Relaxed surfaces of AlZnGaGeN4 (I-4)

Miller indices refer to the conventional cell with roughly a = 4.5 Å, c = 8.9 Å. A slab's termination, or an adsorbate's site, needn't be the most stable one. Unless it was free, the lattice is the bulk crystal's, which may come from another functional.

A (110) slab (4 Al, 4 Ga, 4 Ge, 16 N and 4 Zn atoms), relaxed in r2SCAN with the first 16 atoms held:
32
Lattice="5.4269 0 0 -1.7105 5.1503 0 0 0 25.1976" pbc="T T F"
N 0.926 3.119 10.146
Zn 2.713 0 10.184
N 4.617 0.713 10.223
Ge -0.855 2.575 10.184
N 3.681 3.265 11.668
Al 0 0 11.772
Ga 1.858 2.575 11.772
N 1.778 0.627 11.876
N 4.495 0.544 13.321
Ge 2.713 0 13.36
Zn -0.855 2.575 13.36
N 1.048 3.288 13.399
N 1.823 0.69 14.844
Ga 0 0 14.948
Al 1.858 2.575 14.948
N 3.636 3.203 15.052
N 4.491 0.588 6.972
N 1.012 3.292 7.058
Zn -0.709 2.474 7.152
Ge 1.187 5.031 7.242
N 1.789 0.714 8.449
Al 1.86 2.586 8.556
Ga 3.718 5.141 8.561
N 3.625 3.212 8.7
N 0.922 3.142 16.505
Zn 2.704 0.001 16.632
N 4.592 0.715 16.59
Ge -0.849 2.576 16.562
Ga 2.01 2.399 17.941
Al -1.528 5.066 17.933
N 3.664 3.269 18.025
N 1.753 0.646 18.322

A (110) slab (8 Al, 8 Ga, 8 Ge, 32 N and 8 Zn atoms), relaxed in r2SCAN:
64
Lattice="6.3512 0 0 0 8.8016 0 0 0 26.6424" pbc="T T F"
N 4.701 2.941 6.769
N 1.547 7.441 6.819
Ga 4.767 4.558 7.503
Al 1.589 0.142 7.693
Ge 1.58 6.392 8.215
Ge 4.756 2.008 8.282
N 0.08 1.066 8.508
N 6.29 5.432 8.548
N 3.241 5.465 8.504
N 3.099 1.034 8.556
Zn 1.595 2.342 8.832
Zn 4.77 6.72 8.82
N 4.806 3.235 9.928
N 1.628 7.678 9.908
Al 3.121 0.009 10.149
Ga 3.253 4.408 10.143
Al 6.289 4.4 10.13
Ga 0.066 0.017 10.167
N 1.559 3.469 10.349
N 4.734 7.866 10.337
Zn 1.586 6.619 11.634
N 3.052 1.106 11.698
Zn 4.761 2.212 11.662
N 6.226 5.505 11.681
N 0.118 1.118 11.786
Ge 1.591 2.246 11.797
N 3.294 5.515 11.767
Ge 4.765 6.647 11.787
Al 0.001 0.041 13.327
Ga 3.174 0.037 13.327
N 1.629 3.359 13.271
Ga 0.001 4.438 13.315
Al 3.175 4.442 13.315
N 4.804 7.762 13.263
N 4.723 3.361 13.379
N 1.547 7.76 13.371
Ge 1.585 6.647 14.845
N 6.233 1.114 14.875
Ge 4.762 2.246 14.855
N 0.123 5.507 14.944
N 3.057 5.519 14.857
N 3.301 1.104 14.961
Zn 1.589 2.218 15.008
Zn 4.765 6.613 14.981
N 4.793 3.465 16.305
N 1.616 7.87 16.293
Al 3.237 0 16.512
Ga 6.274 0.007 16.5
Al 0.054 4.41 16.494
Ga 3.11 4.418 16.475
N 1.548 3.277 16.734
N 4.721 7.636 16.714
Zn 4.757 2.319 17.822
Zn 1.581 6.743 17.81
N 3.237 1.031 18.094
N 6.286 1.064 18.139
N 0.076 5.435 18.086
N 3.096 5.467 18.134
Ge 1.596 1.991 18.427
Ge 4.771 6.409 18.361
Al 1.587 4.543 18.949
Ga 4.76 0.157 19.139
N 1.629 3.04 19.823
N 4.826 7.342 19.873

A (102) slab (7 Al, 7 Ga, 7 Ge, 28 N and 7 Zn atoms), relaxed in r2SCAN with the first 24 atoms held:
56
Lattice="4.491 0 0 0 12.5755 0 0 0 23.5112" pbc="T T F"
N 1.169 4.678 10.113
N 1.022 7.747 10.115
N 1.224 1.393 10.18
Zn 0 3.016 10.166
Al 0 6.16 10.166
Ge 0 9.304 10.166
Ga 0 12.448 10.166
N 1.076 10.822 10.255
Ge 2.245 1.413 11.737
Ga 2.245 4.556 11.737
Zn 2.245 7.7 11.737
N 3.415 9.362 11.685
Al 2.245 10.844 11.737
N 3.267 12.431 11.686
N 3.322 2.93 11.826
N 3.469 6.077 11.751
N 1.169 1.471 13.256
Al 0 2.953 13.309
N 1.022 4.54 13.258
Ge 0 6.096 13.309
Ga 0 9.24 13.309
N 1.224 10.761 13.323
Zn 0 12.384 13.309
N 1.076 7.614 13.398
N 1.189 7.901 6.937
N 0.949 10.954 6.891
N 1.181 4.592 7.036
N 1.078 1.442 7.107
Zn 0.235 6.274 7.131
Al 0.197 9.337 7.198
Ga 0.184 3.084 7.276
Ge 0.192 12.478 7.254
N 3.243 3.059 8.526
Ge 2.234 4.653 8.539
Ga 2.239 7.751 8.509
Zn 2.243 10.887 8.538
N 3.375 12.565 8.539
Al 2.254 1.486 8.578
N 3.446 9.306 8.594
N 3.331 6.138 8.652
N 3.395 6.133 14.843
Ga 2.259 1.337 14.891
N 3.425 2.878 14.894
Zn 2.241 4.52 14.932
N 3.275 9.223 14.856
Ge 2.227 10.746 14.939
Al 2.242 7.643 14.953
N 3.293 12.306 14.986
Ge 0.195 2.923 16.233
Al 0.179 12.326 16.205
Ga 0.218 6.083 16.285
Zn 0.221 9.147 16.323
N 1.012 1.351 16.413
N 1.135 10.849 16.393
N 1.24 7.555 16.493
N 1.002 4.42 16.63

A (103) slab (10 Al, 10 Ga, 10 Ge, 40 N and 10 Zn atoms), relaxed in r2SCAN with the first 30 atoms held:
80
Lattice="8.354 0 0 2.4143 8.6514 0 0 0 26.221" pbc="T T F"
N 8.872 3.304 10.928
N 10.079 7.63 10.928
Al 2.222 4.042 11.268
Al 3.429 8.368 11.268
N 3.456 2.637 11.529
N 4.664 6.963 11.529
Ge 5.192 3.214 11.882
Ge 6.399 7.539 11.882
N 6.32 1.781 12.266
N 7.527 6.107 12.266
Ga 8.162 2.385 12.496
Ga 9.369 6.711 12.496
N 0.913 0.806 12.807
N 2.12 5.132 12.807
Zn 2.778 1.556 13.11
Zn 3.985 5.882 13.11
N 5.251 4.315 13.384
N 6.458 8.641 13.384
Al 5.748 0.727 13.725
Al 6.955 5.053 13.725
N 8.189 3.648 13.985
N 9.396 7.974 13.985
Ge 1.571 4.224 14.339
Ge 2.778 8.55 14.339
N 2.698 2.792 14.722
N 3.905 7.118 14.722
Ga 4.541 3.395 14.953
Ga 5.748 7.721 14.953
N 5.646 1.816 15.263
N 6.853 6.142 15.263
Ge 3.757 0.849 7.241
N 7.615 8.422 7.4
Ga 6.946 0.221 7.849
N 6.083 4.836 7.777
N 9.224 3.259 7.857
Ga 7.985 4.661 7.874
N 2.3 7.535 7.916
Zn 4.146 8.042 8.083
Zn 2.681 3.738 8.302
N 4.075 2.338 8.4
N 5.655 6.146 8.472
Al 5.718 3.201 8.778
Al 7.098 7.284 8.797
N 7.004 1.758 8.985
N 8.395 6.016 9.134
Ge 8.784 2.248 9.346
Ge 10.126 6.556 9.382
N 1.576 0.779 9.748
N 2.845 5.087 9.783
Ga 3.409 1.378 10.055
Ga 4.684 5.659 10.061
N 6.918 8.438 10.325
N 5.757 4.1 10.421
Zn 6.388 0.563 10.649
Zn 7.628 4.878 10.685
Zn 8.719 6.888 15.523
Zn 7.521 2.588 15.569
N 1.632 5.309 15.772
N 0.421 0.993 15.851
Al 2.113 1.741 16.163
Al 3.293 6.044 16.186
N 3.316 0.325 16.489
N 4.598 4.7 16.488
Ge 5.061 0.959 16.839
Ge 6.344 5.297 16.88
N 8.622 8.221 17.097
N 7.551 3.896 17.253
Ga 8.045 0.014 17.422
Ga 9.449 4.48 17.455
N 2.085 2.825 17.761
N 2.732 6.893 17.76
Zn 3.953 3.424 17.873
Zn 5.189 7.815 18.173
N 5.238 2.075 18.279
N 6.531 6.418 18.335
Al 8.285 6.932 18.324
Al 6.962 2.552 18.367
N 9.948 6.106 18.479
N 8.183 1.329 18.868
Ge 1.626 1.434 18.99

A (001) slab (6 Al, 6 Ga, 6 Ge, 24 N and 6 Zn atoms), relaxed in r2SCAN with the first 16 atoms held:
48
Lattice="4.491 0 0 0 8.982 0 0 0 26.0165" pbc="T T F"
Ge 2.245 0 11.371
Zn 0 2.245 11.371
Ge 2.245 4.491 11.371
Zn 0 6.736 11.371
N 3.322 1.022 12.497
N 1.169 3.469 12.497
N 3.322 5.513 12.497
N 1.169 7.96 12.497
Al 0 0 13.571
Ga 2.245 2.245 13.571
Al 0 4.491 13.571
Ga 2.245 6.736 13.571
N 1.022 1.169 14.646
N 3.469 3.322 14.646
N 1.022 5.66 14.646
N 3.469 7.813 14.646
Ge 0.016 2.228 6.849
Ge 4.489 6.737 6.873
Zn 1.794 4.945 7.091
Zn 2.693 8.529 7.09
N 3.43 1.213 8.034
N 1.06 3.276 8.035
N 3.359 5.675 8.117
N 1.132 7.796 8.117
Al 2.246 2.246 9.128
Ga 0.056 0.013 9.173
Ga 4.435 4.475 9.173
Al 2.246 6.735 9.21
N 1.238 1.103 10.246
N 3.253 3.387 10.247
N 1.2 5.554 10.249
N 3.29 7.918 10.249
Zn 2.246 0.001 15.822
Ge 0 2.246 15.757
Zn 2.246 4.491 15.822
Ge 0 6.737 15.757
N 3.467 1.28 16.924
N 1.025 3.213 16.924
N 3.467 5.77 16.924
N 1.025 7.704 16.924
Ga 0.001 0.001 18.024
Al 2.246 2.246 18.005
Ga 0.001 4.492 18.025
Al 2.246 6.737 18.005
N 1.787 0.51 18.814
N 2.706 3.983 18.815
N 1.787 5.001 18.814
N 2.706 8.474 18.814
